Relaxed structures: I4/mmm In(001) on Fm-3m RbCl(100)

2 cells of In(001) on 1 of RbCl(100), with [1-10] along [011]; the film is strained by −0.9% and −0.9% in the plane and +2.3% along its normal. The learned potential PET-MAD placed the film on the substrate, for up to three pairs of terminations. DFT then relaxed up to 6 Å on each side of the interface, with the rest of the substrate held and the rest of the film rigid, and the same atoms of each slab alone.

The interface (6 Cl, 10 In and 6 Rb atoms), relaxed in r2SCAN+rVV10:
22
Lattice="4.634 0 0 0 4.634 0 0 0 43.2" pbc="T T F"
Cl 4.629 0.005 6.966
Rb 2.314 2.321 6.969
Rb 0.008 0.008 10.227
Cl 2.32 2.325 10.217
Cl 0 0 13.512
Rb 2.317 2.317 13.512
Rb 0 0 16.788
Cl 2.317 2.317 16.788
Rb 2.329 2.302 20.059
Cl 0.011 4.619 20.061
Cl 2.343 2.291 23.321
Rb 0.027 4.606 23.301
In 0.063 2.282 26.7
In 2.377 4.597 26.696
In 2.405 2.299 29.109
In 0.088 4.617 29.12
In 2.524 0.054 31.533
In 0.207 2.371 31.533
In 0.207 0.048 33.908
In 2.524 2.365 33.908
In 2.524 0.052 36.298
In 0.207 2.369 36.298

The slab of Fm-3m RbCl(100) alone (6 Cl and 6 Rb atoms), relaxed in r2SCAN+rVV10:
12
Lattice="4.634 0 0 0 4.634 0 0 0 30.24" pbc="T T F"
Cl 4.629 0.005 6.937
Rb 2.314 2.321 6.94
Rb 0.008 0.008 10.197
Cl 2.32 2.325 10.187
Cl 0 0 13.482
Rb 2.317 2.317 13.482
Rb 0 0 16.759
Cl 2.317 2.317 16.759
Rb 2.327 2.334 20.049
Cl 0.007 0.017 20.053
Cl 2.321 2.309 23.303
Rb 0.005 4.623 23.291

The strained slab of I4/mmm In(001) alone (10 In atoms), relaxed in r2SCAN+rVV10:
10
Lattice="4.634 0 0 0 4.634 0 0 0 23.04" pbc="T T F"
In 2.515 0.055 6.755
In 0.198 2.372 6.755
In 0.198 0.053 9.146
In 2.515 2.37 9.146
In 2.517 0.055 11.52
In 0.2 2.372 11.52
In 0.199 0.049 13.894
In 2.516 2.366 13.894
In 2.516 0.053 16.285
In 0.199 2.37 16.285
